Relaxed structures from a DFT study of a free-standing 0.78 nm thick (001) film of WSi2 (I4/mmm); 6 atomic layers, both faces Si-terminated and cut 1.29 Å above the next W layer

They can include metastable forms, forms that only their symmetry keeps from distorting, and reference structures, such as a clean host or a free molecule. Many lattices were held, and may come from another functional.

A film (4 Si and 2 W atoms), relaxed in PBEsol:
6
Lattice="3.2138 0 0 0 3.2138 0 0 0 21.5" pbc="T T F"
Si 1.607 1.607 7.575
W 0 0 8.834
Si 1.607 1.607 10.118
Si 0 0 11.382
W 1.607 1.607 12.666
Si 0 0 13.925

A film (4 Si and 2 W atoms), relaxed in r2SCAN:
6
Lattice="3.2138 0 0 0 3.2138 0 0 0 21.5" pbc="T T F"
Si 1.607 1.607 7.596
W 0 0 8.836
Si 1.607 1.607 10.12
Si 0 0 11.38
W 1.607 1.607 12.664
Si 0 0 13.904
